Relaxed surfaces of Ta3HfC4 (Pm-3m)

Miller indices refer to the conventional cell with roughly a = 4.5 Å. A slab's termination, or an adsorbate's site, needn't be the most stable one. Unless it was free, the lattice is the bulk crystal's, which may come from another functional.

A (100) slab with H added as an adsorbate (C16HHf4Ta12), relaxed in r2SCAN with the first 16 atoms held:
33
Lattice="4.5003 4.5003 0 -4.5003 4.5003 0 0 0 21.7504" pbc="T T F"
C 0 0 6.169
C -2.25 2.25 6.238
C 2.25 2.25 6.238
C 0 4.5 6.169
Ta 0 2.25 6.402
Ta -2.25 4.5 6.402
Ta 2.25 4.5 6.402
Ta 0 6.75 6.402
Hf 0 0 8.5
Ta -2.25 2.25 8.5
C 0 2.25 8.5
Ta 2.25 2.25 8.5
C -2.25 4.5 8.5
Hf 0 4.5 8.5
C 2.25 4.5 8.5
C 0 6.75 8.5
Ta 0.052 2.25 10.694
Ta 2.25 4.448 10.694
Ta -2.25 4.553 10.694
Ta -0.052 6.75 10.694
C 0 0 10.784
C -2.25 2.25 10.762
C 2.25 2.25 10.765
C 0 4.5 10.784
Ta -2.25 2.25 12.798
Hf 0 0 12.969
C -0.017 2.25 12.976
Ta 2.25 2.25 13.012
C -2.25 4.484 12.976
Hf 0 4.5 12.969
C 2.25 4.517 12.976
C 0.017 6.75 12.976
H 2.25 2.25 14.826

A (100) slab with H added as an adsorbate (C16HHf4Ta12), relaxed in r2SCAN with the first 16 atoms held:
33
Lattice="4.5003 4.5003 0 -4.5003 4.5003 0 0 0 21.7504" pbc="T T F"
C 0 2.25 6.237
C -2.25 4.5 6.237
C 2.25 4.5 6.237
C 0 6.75 6.237
Hf 0 0 6.292
Hf 0 4.5 6.292
Ta -2.25 2.25 6.415
Ta 2.25 2.25 6.415
C 0 0 8.5
C -2.25 2.25 8.5
Ta 0 2.25 8.5
C 2.25 2.25 8.5
Ta -2.25 4.5 8.5
C 0 4.5 8.5
Ta 2.25 4.5 8.5
Ta 0 6.75 8.5
Hf 0 0.02 10.711
Ta -2.197 2.25 10.68
Ta 2.197 2.25 10.68
Hf 0 4.48 10.711
C 0 2.25 10.759
C -2.25 4.5 10.798
C 2.25 4.5 10.798
C 0 6.75 10.78
Ta 0 6.75 12.828
Ta -2.25 4.5 12.864
Ta 2.25 4.5 12.864
C 0 4.517 13.042
C -2.24 6.75 13.002
C 2.24 6.75 13.002
C 0 8.984 13.042
Ta 0 2.25 13.053
H 0 2.25 14.856

A (100) slab with NH2 added as an adsorbate (C16H2Hf4NTa12), relaxed in r2SCAN with the first 16 atoms held:
35
Lattice="4.5003 4.5003 0 -4.5003 4.5003 0 0 0 21.7504" pbc="T T F"
C 0 0 6.169
C -2.25 2.25 6.238
C 2.25 2.25 6.238
C 0 4.5 6.169
Ta 0 2.25 6.402
Ta -2.25 4.5 6.402
Ta 2.25 4.5 6.402
Ta 0 6.75 6.402
Hf 0 0 8.5
Ta -2.25 2.25 8.5
C 0 2.25 8.5
Ta 2.25 2.25 8.5
C -2.25 4.5 8.5
Hf 0 4.5 8.5
C 2.25 4.5 8.5
C 0 6.75 8.5
Ta 0.044 2.25 10.693
Ta 2.25 4.432 10.694
Ta -2.25 4.568 10.694
Ta -0.044 6.75 10.693
C 0 0 10.775
C -2.25 2.25 10.761
C 2.25 2.25 10.797
C 0 4.5 10.775
Ta -2.25 2.25 12.795
Hf 0 0 12.945
C -0.034 2.25 12.95
Hf 0 4.5 12.945
C 0.034 6.75 12.95
C -2.25 4.493 13.002
C 2.25 4.507 13.002
Ta 2.25 2.25 13.14
N 2.25 2.25 15.165
H 2.25 3.075 15.746
H -2.25 5.925 15.746

A (100) slab with NH2 added as an adsorbate (C16H2Hf4NTa12), relaxed in r2SCAN with the first 16 atoms held:
35
Lattice="4.5003 4.5003 0 -4.5003 4.5003 0 0 0 21.7504" pbc="T T F"
C 0 2.25 6.237
C -2.25 4.5 6.237
C 2.25 4.5 6.237
C 0 6.75 6.237
Hf 0 0 6.292
Hf 0 4.5 6.292
Ta -2.25 2.25 6.415
Ta 2.25 2.25 6.415
C 0 0 8.5
C -2.25 2.25 8.5
Ta 0 2.25 8.5
C 2.25 2.25 8.5
Ta -2.25 4.5 8.5
C 0 4.5 8.5
Ta 2.25 4.5 8.5
Ta 0 6.75 8.5
Hf 0 0.03 10.716
Ta -2.202 2.25 10.676
Ta 2.202 2.25 10.676
Hf 0 4.47 10.716
C 0 2.25 10.784
C -2.25 4.5 10.791
C 2.25 4.5 10.791
C 0 6.75 10.778
Ta 0 6.75 12.819
Ta -2.251 4.501 12.851
Ta 2.25 4.5 12.851
C -2.226 6.75 12.978
C 2.225 6.75 12.978
C 0 4.511 13.061
C -0.001 8.99 13.061
Ta -0.001 2.25 13.179
N -0.003 2.25 15.188
H -0.005 1.422 15.765
H -0.004 3.077 15.766

A (100) slab with NH2 added as an adsorbate (C16H2Hf4NTa12), relaxed in r2SCAN with the first 16 atoms held:
35
Lattice="4.5003 4.5003 0 -4.5003 4.5003 0 0 0 21.7504" pbc="T T F"
C 0 0 6.169
C -2.25 2.25 6.238
C 2.25 2.25 6.238
C 0 4.5 6.169
Ta 0 2.25 6.402
Ta -2.25 4.5 6.402
Ta 2.25 4.5 6.402
Ta 0 6.75 6.402
Hf 0 0 8.5
Ta -2.25 2.25 8.5
C 0 2.25 8.5
Ta 2.25 2.25 8.5
C -2.25 4.5 8.5
Hf 0 4.5 8.5
C 2.25 4.5 8.5
C 0 6.75 8.5
Ta 0 2.299 10.695
Ta -2.21 4.5 10.698
Ta 2.21 4.5 10.698
Ta 0 6.701 10.695
C 0 0 10.765
C -2.25 2.25 10.769
C 2.25 2.25 10.769
C 0 4.5 10.778
Ta -2.251 2.25 12.825
Ta 2.251 2.25 12.825
Hf 0 0 12.933
C 0 2.25 12.984
C -2.261 4.5 12.955
C 2.261 4.5 12.955
C 0 6.75 12.983
Hf 0 4.5 13.354
N 0 4.501 15.408
H 0 3.685 16.004
H 0 5.32 16.001
